Relaxed structures: C2/c BiO2(11-1) on R-3m AgInO2(01-12)

1 cell of BiO2(11-1) on 2 of AgInO2(01-12), with [1-10] along [2-1-10]; the film is strained by +0.3% and −3.8% in the plane and +1.2% along its normal. The learned potential PET-MAD placed the film on the substrate, for up to three pairs of terminations. DFT then relaxed up to 6 Å on each side of the interface, with the rest of the substrate held and the rest of the film rigid, and the same atoms of each slab alone.

The interface (18 Ag, 20 Bi, 18 In and 76 O atoms), relaxed in r2SCAN+rVV10:
132
Lattice="-6.5509 0 0 -3.2755 -6.5816 0 0 0 56" pbc="T T F"
O -6.552 -4.53 6.71
O -3.276 -4.53 6.71
In -8.189 -3.412 7.348
In -4.914 -3.412 7.348
Ag -6.55 -6.5 7.402
Ag -3.275 -6.5 7.402
O -6.551 -1.988 7.811
O -3.275 -1.988 7.811
O -8.188 -3.701 9.48
O -4.913 -3.701 9.48
In -6.551 -2.385 9.983
In -3.275 -2.385 9.983
Ag -8.186 -5.688 10.067
Ag -4.911 -5.688 10.067
O -4.913 -1.108 10.598
O -1.637 -1.108 10.598
O -6.551 -2.903 12.111
O -3.276 -2.903 12.111
Ag -6.551 -4.89 12.707
Ag -3.276 -4.89 12.707
In -4.913 -1.599 12.707
In -1.638 -1.599 12.707
O -6.551 -0.296 13.303
O -3.275 -0.296 13.303
O -4.913 -2.088 14.828
O -1.638 -2.088 14.828
Ag -8.189 -4.075 15.424
Ag -4.913 -4.075 15.424
In -6.551 -0.784 15.424
In -3.275 -0.784 15.424
O -8.189 -6.062 16.02
O -4.913 -6.062 16.02
O -6.551 -1.273 17.545
O -3.276 -1.273 17.545
In -8.189 -6.551 18.141
In -4.913 -6.551 18.141
Ag -6.551 -3.26 18.141
Ag -3.275 -3.26 18.141
O -6.551 -5.247 18.738
O -3.276 -5.247 18.738
O -4.913 -0.458 20.262
O -1.638 -0.458 20.262
In -6.551 -5.736 20.858
In -3.276 -5.736 20.858
Ag -4.913 -2.445 20.858
Ag -1.638 -2.445 20.858
O -8.189 -4.432 21.454
O -4.913 -4.432 21.454
O -6.551 -6.225 22.979
O -3.276 -6.225 22.979
In -8.189 -4.921 23.576
In -4.913 -4.921 23.576
Ag -6.551 -1.63 23.576
Ag -3.275 -1.63 23.576
O -6.551 -3.617 24.172
O -3.275 -3.617 24.172
O -8.199 -5.436 25.664
O -4.889 -5.441 25.677
Ag -5.089 -0.907 25.976
Ag -1.514 -0.895 26.177
In -6.537 -4.125 26.314
In -3.262 -4.1 26.327
O -4.919 -2.783 26.86
O -1.599 -2.845 26.896
Ag -3.487 -0.351 27.998
O -3.317 -4.699 28.395
O -6.458 -4.603 28.391
Ag -6.346 -0.292 28.653
In -4.852 -3.176 29.061
In -8.201 -3.566 29.193
O -3.12 -2.059 29.423
O -6.666 -2.136 29.913
O -7.761 -6.237 30.128
Bi -5.454 -6.226 30.426
O -5.186 -4.135 30.953
O -8.203 -3.99 31.498
O -3.775 -6.277 31.963
Bi -6.505 -2.853 32.031
Bi -8.314 -6.104 32.089
O -6.269 -6.271 32.379
O -4.941 -1.609 32.492
O -1.441 -1.881 33.178
O -5.979 -3.856 33.812
Bi -3.239 -3.011 33.933
Bi -4.806 -6.436 33.992
O -8.684 -5.538 34.08
O -3.316 -1.031 34.787
O -6.42 -1.22 35.45
O -1.916 -3.236 35.71
Bi -6.43 -3.295 35.827
Bi -8.047 -6.579 35.852
O -4.387 -3.337 35.951
O -6.414 -5.355 36.206
O -2.938 -5.561 36.962
O -4.186 -0.988 37.615
Bi -3.09 -3.507 37.692
Bi -1.381 -0.201 37.781
O -6.847 -2.725 37.859
O -4.813 -4.727 38.507
O -7.89 -4.934 39.273
O -6.638 -0.367 39.524
Bi -6.234 -3.706 39.644
Bi -4.596 -0.415 39.645
O -2.555 -0.459 39.766
O -4.582 -2.476 40.021
O -7.657 -2.682 40.776
O -5.629 -4.691 41.43
Bi -1.259 -0.628 41.507
Bi -2.825 -3.903 41.596
O -8.291 -6.428 41.674
O -2.981 -1.848 42.322
O -6.059 -2.055 43.088
O -8.082 -4.07 43.339
Bi -6.04 -4.118 43.46
Bi -4.403 -0.828 43.459
O -3.999 -4.162 43.581
O -6.028 -6.17 43.857
O -9.126 -6.424 44.607
O -3.735 -1.788 45.265
Bi -2.711 -4.388 45.357
Bi -1.056 -1.051 45.43
O -6.523 -3.501 45.46
O -4.448 -5.597 46.18
O -7.384 -5.783 46.9
O -6.181 -1.329 47.077
Bi -5.855 -4.414 47.161
Bi -4.083 -1.286 47.33
O -4.071 -3.413 47.476
O -2.049 -1.321 47.516
O -6.758 -3.64 48.825
Bi -6.864 -1.555 49.096
O -4.764 -1.123 49.256

The strained slab of C2/c BiO2(11-1) alone (20 Bi and 40 O atoms), relaxed in r2SCAN+rVV10:
60
Lattice="-6.5509 0 0 -3.2755 -6.5816 0 0 0 33.6" pbc="T T F"
O -7.706 -6.25 7.189
Bi -5.608 -5.835 7.364
O -5.707 -3.765 7.645
O -3.865 -6.077 8.938
O -8.371 -3.993 9.007
Bi -8.383 -6.116 9.117
Bi -6.594 -2.982 9.312
O -6.287 -6.081 9.386
O -5.071 -1.615 9.532
O -1.464 -1.795 10.271
Bi -4.839 -6.351 11.018
O -5.924 -3.883 11.015
Bi -3.195 -3.018 11.08
O -8.76 -5.657 11.191
O -3.329 -0.995 11.858
O -6.437 -1.25 12.636
O -1.896 -3.275 12.831
Bi -6.412 -3.3 13.036
Bi -4.781 -0.008 12.976
O -4.38 -3.34 13.111
O -6.407 -5.358 13.367
O -2.931 -5.564 14.122
O -4.179 -0.992 14.776
Bi -3.084 -3.51 14.852
Bi -1.375 -0.204 14.941
O -6.84 -2.728 15.02
O -4.806 -4.73 15.667
O -7.884 -4.937 16.433
O -6.631 -0.37 16.684
Bi -6.228 -3.709 16.805
Bi -4.59 -0.418 16.805
O -2.549 -0.462 16.926
O -4.575 -2.479 17.181
O -7.651 -2.685 17.937
O -5.623 -4.694 18.59
Bi -1.252 -0.631 18.667
O -8.284 -6.431 18.834
Bi -2.819 -3.906 18.756
O -2.975 -1.851 19.482
O -6.052 -2.058 20.248
O -8.075 -4.073 20.499
Bi -6.033 -4.121 20.62
Bi -4.396 -0.831 20.619
O -3.993 -4.165 20.741
O -6.021 -6.173 21.017
O -9.119 -6.427 21.768
O -3.729 -1.791 22.425
Bi -2.704 -4.391 22.517
O -6.516 -3.504 22.62
Bi -1.049 -1.054 22.59
O -4.442 -5.6 23.34
O -7.377 -5.786 24.06
O -6.175 -1.331 24.237
Bi -5.849 -4.417 24.321
Bi -4.076 -1.288 24.49
O -4.065 -3.416 24.636
O -2.042 -1.324 24.676
O -6.751 -3.643 25.986
Bi -6.857 -1.558 26.256
O -4.758 -1.126 26.417
